Relaxed surfaces of InSbTe3 (R3m)

Miller indices refer to the conventional cell with roughly a = 4.3 Å, c = 31.4 Å. A slab's termination, or an adsorbate's site, needn't be the most stable one. Unless it was free, the lattice is the bulk crystal's, which may come from another functional.

A (0001) slab (2 In, 2 Sb and 6 Te atoms), relaxed in r2SCAN+rVV10 with the first 4 atoms held:
10
Lattice="4.2766 0 0 -2.1383 3.7036 0 0 0 31.5583" pbc="T T F"
In 0 0 12.751
Te 2.138 1.235 14.249
Te 0 2.469 17.309
Sb 0 0 18.985
Te 0 0 7.166
Sb 2.138 1.235 8.843
Te 0 2.469 10.823
Te 2.138 1.235 20.966
In 0 2.469 22.908
Te 0 0 24.376

A (11-20) slab (6 In, 6 Sb and 18 Te atoms), relaxed in r2SCAN+rVV10 with the first 10 atoms held:
30
Lattice="7.4072 0 0 2.4691 10.1391 0 0 0 25.0314" pbc="T T F"
In 7.407 0.032 11.447
Te 4.938 1.53 11.447
Te 2.469 4.59 11.447
Sb 7.407 6.267 11.447
Te 4.938 8.266 11.447
In 3.704 0.032 13.585
Te 1.235 1.53 13.585
Te 6.173 4.59 13.585
Sb 3.704 6.267 13.585
Te 8.642 8.266 13.585
Te 5.182 1.431 6.677
Te 2.468 4.806 7.133
Te 4.727 8.629 7.22
Sb 7.562 6.288 7.285
In 7.394 0.104 7.607
In 3.731 0.477 8.931
Te 6.075 4.726 9.167
Sb 3.689 6.458 9.201
Te 8.393 8.281 9.247
Te 1.212 1.817 9.481
Te 4.916 1.817 15.551
Sb 7.393 6.458 15.83
Te 4.689 8.281 15.785
Te 2.371 4.726 15.864
In 7.434 0.477 16.1
In 3.69 0.104 17.424
Sb 3.858 6.288 17.746
Te 8.431 8.629 17.811
Te 6.171 4.806 17.898
Te 1.478 1.431 18.355

A (0 1 -1 11) slab (6 In, 6 Sb and 18 Te atoms), relaxed in r2SCAN+rVV10 with the first 14 atoms held:
30
Lattice="4.2766 0 0 2.1383 16.9474 0 0 0 28.137" pbc="T T F"
In 2.138 1.269 11.642
Te 4.277 8.942 11.602
Te 4.277 3.155 12.104
Sb 2.138 10.935 12.206
Te 4.277 13.12 13.07
Te 2.138 5.975 13.817
In 2.138 15.249 13.858
Te 2.138 0.187 14.32
Sb 4.277 7.967 14.422
Te 2.138 10.152 15.286
Te 4.277 3.007 16.033
In 4.277 12.281 16.074
Te 2.138 14.167 16.535
Sb 2.138 4.999 16.638
Te 4.277 14.791 7.236
Sb 2.138 16.848 7.969
Te 2.138 2.002 8.748
Te 2.138 6.117 9.153
Te 2.138 11.764 9.349
In 4.277 4.44 9.623
Sb 4.277 13.755 9.902
Te 2.138 16.011 10.703
Te 4.277 7.26 17.413
Te 4.277 16.938 18.216
In 2.138 9.34 18.453
Sb 4.277 1.843 18.679
Te 4.277 11.214 18.792
Te 2.138 4.212 19.772
In 4.277 6.215 20.113
Te 2.138 8.024 21.021

A (01-18) slab (6 In, 6 Sb and 18 Te atoms), relaxed in r2SCAN+rVV10 with the first 10 atoms held:
30
Lattice="4.2766 0 0 0 14.1542 0 0 0 29.0073" pbc="T T F"
Te 0 12.645 12.476
Sb 2.138 0.553 12.761
Te 0 2.847 13.272
In 2.138 5.073 13.717
Te 0 7.008 13.878
Te 2.138 10.061 15.129
Sb 0 12.123 15.414
Te 2.138 0.263 15.925
In 0 2.489 16.37
Te 2.138 4.424 16.531
Te 0 3.775 7.288
Sb 2.138 5.889 7.703
Te 0 8.16 8.135
Te 0 12.251 8.129
In 2.138 10.631 8.819
Te 2.138 1.05 9.776
Sb 0 3.077 10.09
Te 2.138 5.532 10.529
In 0 7.833 11.036
Te 2.138 9.735 11.484
Te 0 7.537 17.832
Sb 2.138 9.591 18.2
Te 0 11.963 18.536
Te 0 1.888 19.243
In 2.138 14.133 19.261
Te 2.138 4.884 20.493
Sb 0 6.778 20.625
Te 2.138 9.327 21.341
In 0 11.378 21.366
Te 2.138 13.289 22.019
